Relaxed surfaces of Cu3Al (Pm-3m)

Miller indices refer to the conventional cell with roughly a = 3.7 Å. A slab's termination, or an adsorbate's site, needn't be the most stable one. Unless it was free, the lattice is the bulk crystal's, which may come from another functional.

A (111) slab (7 Al and 21 Cu atoms), relaxed in r2SCAN:
28
Lattice="5.15 0 0 2.575 4.46 0 0 0 26.7548" pbc="T T F"
Al 0 0 6.989
Cu 2.575 0.006 7.114
Cu 1.292 2.227 7.114
Cu 3.858 2.227 7.114
Cu 1.283 0.741 9.19
Cu 3.867 0.741 9.19
Cu 2.575 2.978 9.19
Al 5.15 2.973 9.166
Al 2.575 1.487 11.283
Cu 5.15 1.488 11.278
Cu 3.864 3.716 11.278
Cu 6.436 3.716 11.278
Al 0 0 13.377
Cu 2.575 0 13.377
Cu 1.287 2.23 13.377
Cu 3.862 2.23 13.377
Cu 1.289 0.744 15.477
Cu 3.861 0.744 15.477
Cu 2.575 2.972 15.477
Al 5.15 2.973 15.472
Al 2.575 1.487 17.589
Cu 5.15 1.482 17.564
Cu 3.858 3.719 17.564
Cu 6.442 3.719 17.564
Cu 3.867 2.233 19.641
Cu 6.433 2.233 19.641
Cu 5.15 4.454 19.641
Al 0 0 19.766

A (100) slab (4 Al and 12 Cu atoms), relaxed in r2SCAN with the first 8 atoms held:
16
Lattice="3.6416 0 0 0 3.6416 0 0 0 26.8856" pbc="T T F"
Cu 1.821 0 10.712
Cu 0 1.821 10.712
Al 0 0 12.532
Cu 1.821 1.821 12.532
Cu 1.821 0 14.353
Cu 0 1.821 14.353
Al 0 0 16.174
Cu 1.821 1.821 16.174
Cu 1.821 0 7.171
Cu 0 1.821 7.171
Al 0 0 8.879
Cu 1.821 1.821 8.915
Cu 1.821 0 17.996
Cu 0 1.821 17.996
Al 0 0 19.838
Cu 1.821 1.821 19.764

A (110) slab (12 Al and 36 Cu atoms), relaxed in r2SCAN:
48
Lattice="5.15 0 0 0 7.2832 0 0 0 29.59" pbc="T T F"
Cu 1.284 5.462 7.302
Cu 3.866 5.462 7.302
Al 0 0.099 8.253
Al 0 3.543 8.253
Cu 2.575 0.017 8.376
Cu 2.575 3.625 8.376
Cu 1.279 1.821 9.579
Cu 3.87 1.821 9.579
Cu 1.284 5.462 9.73
Cu 3.866 5.462 9.73
Cu 0 0.02 10.91
Al 2.575 0.041 10.921
Cu 0 3.622 10.91
Al 2.575 3.6 10.921
Cu 1.283 1.821 12.229
Cu 3.867 1.821 12.229
Cu 1.29 5.462 12.231
Cu 3.86 5.462 12.231
Cu 2.575 0.001 13.508
Al 0 3.645 13.499
Cu 2.575 3.641 13.508
Al 0 7.279 13.499
Cu 1.286 1.821 14.797
Cu 3.864 1.821 14.797
Cu 1.289 5.462 14.793
Cu 3.861 5.462 14.793
Al 2.575 0.004 16.091
Cu 0 3.643 16.082
Al 2.575 3.638 16.091
Cu 0 7.282 16.082
Cu 1.285 1.821 17.359
Cu 3.865 1.821 17.359
Cu 1.292 5.462 17.361
Cu 3.858 5.462 17.361
Al 0 3.683 18.669
Cu 2.575 3.661 18.679
Al 0 7.242 18.669
Cu 2.575 7.264 18.679
Cu 1.291 1.821 19.86
Cu 3.859 1.821 19.86
Cu 1.296 5.462 20.011
Cu 3.854 5.462 20.011
Cu 0 3.658 21.214
Cu 0 7.267 21.214
Al 2.575 3.74 21.337
Al 2.575 7.185 21.337
Cu 1.291 1.821 22.288
Cu 3.859 1.821 22.288

A (221) slab (18 Al and 54 Cu atoms), relaxed in r2SCAN:
72
Lattice="5.15 0 0 0 15.45 0 0 0 25.0648" pbc="T T F"
Cu 1.282 1.132 7.252
Cu 3.868 1.132 7.252
Al 2.575 14.474 7.576
Cu 0 14.513 7.732
Al 0 6.828 7.752
Cu 2.575 6.831 7.783
Cu 1.275 4.736 8.295
Cu 3.875 4.736 8.295
Cu 1.297 12.43 8.333
Cu 3.853 12.43 8.333
Cu 0 2.61 8.833
Al 2.575 2.626 8.785
Al 0 10.306 8.768
Cu 2.575 10.325 8.884
Cu 1.277 8.216 9.422
Cu 3.873 8.216 9.422
Cu 1.29 0.429 9.58
Cu 3.86 0.429 9.58
Al 2.575 6.038 10.097
Al 0 13.725 10.119
Cu 2.575 13.748 10.129
Cu 0 6.03 10.171
Cu 1.288 3.873 10.691
Cu 3.862 3.873 10.691
Cu 1.288 11.578 10.723
Cu 3.862 11.578 10.723
Al 0 1.74 11.331
Cu 2.575 1.759 11.309
Cu 0 9.434 11.291
Al 2.575 9.418 11.293
Cu 1.291 7.3 11.92
Cu 3.859 7.3 11.92
Cu 1.289 15.036 11.957
Cu 3.861 15.036 11.957
Al 0 5.15 12.532
Cu 2.575 5.15 12.532
Cu 0 12.875 12.532
Al 2.575 12.875 12.532
Cu 1.291 3 13.145
Cu 3.859 3 13.145
Cu 1.289 10.714 13.107
Cu 3.861 10.714 13.107
Al 0 8.56 13.734
Cu 0 0.866 13.774
Al 2.575 0.882 13.771
Cu 2.575 8.541 13.756
Cu 1.288 14.172 14.342
Cu 3.862 14.172 14.342
Cu 1.288 6.427 14.374
Cu 3.862 6.427 14.374
Cu 0 4.27 14.894
Al 0 12.025 14.946
Cu 2.575 12.002 14.936
Al 2.575 4.262 14.968
Cu 1.29 9.871 15.485
Cu 3.86 9.871 15.485
Cu 1.277 2.084 15.643
Cu 3.873 2.084 15.643
Cu 0 7.69 16.231
Cu 2.575 15.425 16.18
Al 2.575 7.674 16.279
Al 0 15.444 16.297
Cu 1.297 13.32 16.732
Cu 3.853 13.32 16.732
Cu 1.275 5.564 16.769
Cu 3.875 5.564 16.769
Al 0 3.472 17.313
Cu 2.575 3.469 17.282
Cu 0 11.237 17.333
Al 2.575 11.276 17.488
Cu 1.282 9.168 17.813
Cu 3.868 9.168 17.813
